Relaxed structures: Fm-3m BaS(100) on F-43m CdTe(100)

2 cells of BaS(100) on 2 of CdTe(100), with [010] along [001]; the film is strained by +2.2% and +2.2% in the plane and −0.6% along its normal. The learned potential PET-MAD placed the film on the substrate, for up to three pairs of terminations. DFT then relaxed up to 6 Å on each side of the interface, with the rest of the substrate held and the rest of the film rigid, and the same atoms of each slab alone.

The interface (12 Ba, 14 Cd, 12 S and 14 Te atoms), relaxed in r2SCAN+rVV10:
52
Lattice="4.6152 4.6152 0 -4.6152 4.6152 0 0 0 51.84" pbc="T T F"
Te -0.323 2.311 6.544
Cd 2.305 2.304 6.508
Te 0.319 6.923 6.54
Cd 0 0.001 8.22
Cd 0 4.618 8.223
Te -2.309 4.63 9.87
Te 2.308 4.602 9.87
Cd -2.308 2.308 11.495
Cd 2.308 2.308 11.495
Te 0 2.308 13.127
Te 0 6.923 13.127
Cd 0 0 14.759
Cd 0 4.615 14.759
Te -2.308 4.615 16.39
Te 2.308 4.615 16.39
Cd -2.308 2.308 18.022
Cd 2.308 2.308 18.022
Te 0 2.308 19.654
Te 0 6.923 19.654
Cd 0 0 21.285
Cd 0 4.615 21.285
Te -2.301 4.609 22.921
Te 2.297 4.609 22.885
Cd 2.228 2.332 24.528
Cd 2.229 6.884 24.53
Te -0.047 2.033 26.185
Te -0.047 7.188 26.183
Cd -0.418 4.611 26.998
Ba 1.339 2.273 29.521
S -0.979 4.61 29.515
Ba 1.337 6.948 29.521
S 3.538 4.609 29.677
S 1.309 2.286 32.678
Ba -0.981 4.607 32.721
Ba 3.613 4.608 32.706
S 1.309 6.932 32.678
Ba 1.31 2.3 35.877
S -0.997 4.607 35.877
S 3.618 4.607 35.877
Ba 1.31 6.915 35.877
S 1.31 2.3 39.053
Ba -0.997 4.607 39.053
Ba 3.618 4.607 39.053
S 1.31 6.915 39.053
Ba 1.315 2.304 42.24
S -0.998 4.612 42.246
S 3.617 4.612 42.246
Ba 1.315 6.919 42.24
Ba -0.995 4.607 45.343
Ba 3.62 4.607 45.343
S 1.311 2.301 45.35
S 1.311 6.916 45.35

The strained slab of Fm-3m BaS(100) alone (12 Ba and 12 S atoms), relaxed in r2SCAN+rVV10:
24
Lattice="4.6152 4.6152 0 -4.6152 4.6152 0 0 0 28.8" pbc="T T F"
Ba 1.314 2.296 6.514
S -0.995 4.606 6.514
S 3.62 4.606 6.514
Ba 1.314 6.911 6.514
S 1.31 2.302 9.618
Ba -0.995 4.606 9.623
Ba 3.62 4.606 9.623
S 1.31 6.917 9.618
Ba 1.312 2.297 12.813
S -0.996 4.604 12.813
S 3.619 4.604 12.813
Ba 1.312 6.912 12.813
S 1.312 2.297 15.989
Ba -0.996 4.604 15.989
Ba 3.619 4.604 15.989
S 1.312 6.912 15.989
Ba 1.316 2.301 19.177
S -0.997 4.609 19.182
S 3.618 4.609 19.182
Ba 1.316 6.916 19.177
S 1.312 2.298 22.286
Ba -0.994 4.604 22.28
Ba 3.622 4.604 22.28
S 1.312 6.913 22.286

The interface (12 Ba, 14 Cd, 12 S and 14 Te atoms), relaxed in r2SCAN+rVV10:
52
Lattice="4.6152 4.6152 0 -4.6152 4.6152 0 0 0 56" pbc="T T F"
Te -0.024 2.299 6.936
Cd 0.002 0.595 9.006
Cd 0.013 4.02 8.996
Te -2.304 4.622 10.52
Te 2.309 4.622 10.532
Cd -2.283 6.926 12.176
Cd 2.286 6.935 12.177
Te 0 2.308 13.798
Te 0 6.923 13.798
Cd 0 0 15.43
Cd 0 4.615 15.43
Te -2.308 4.615 17.061
Te 2.308 4.615 17.061
Cd -2.308 2.308 18.693
Cd 2.308 2.308 18.693
Te 0 2.308 20.325
Te 0 6.923 20.325
Cd 0 0 21.956
Cd 0 4.615 21.956
Te -2.308 4.615 23.588
Te 2.308 4.615 23.588
Cd 2.304 2.325 25.213
Cd 2.303 6.907 25.212
Te -0.004 2.307 26.857
Te -0.004 6.922 26.858
Cd -4.062 4.614 28.404
Cd -0.566 4.613 28.403
Te -2.313 4.622 30.453
Ba 2.298 2.338 33.285
S 0.017 4.626 33.3
S 4.579 4.626 33.298
Ba 2.298 6.914 33.287
Ba -0.009 0.011 36.416
S -2.319 2.324 36.41
S 2.296 2.315 36.409
Ba -0.014 4.627 36.417
Ba 2.295 2.319 39.597
S -0.013 4.627 39.597
S 4.602 4.627 39.597
Ba 2.295 6.934 39.597
S 2.295 2.319 42.773
Ba -0.013 4.627 42.773
Ba 4.602 4.627 42.773
S 2.295 6.934 42.773
S -0.014 0.016 45.966
Ba -2.316 2.323 45.961
Ba 2.299 2.323 45.961
S -0.014 4.631 45.966
Ba -0.011 0.011 49.064
S -2.32 2.32 49.071
S 2.295 2.32 49.071
Ba -0.011 4.626 49.064
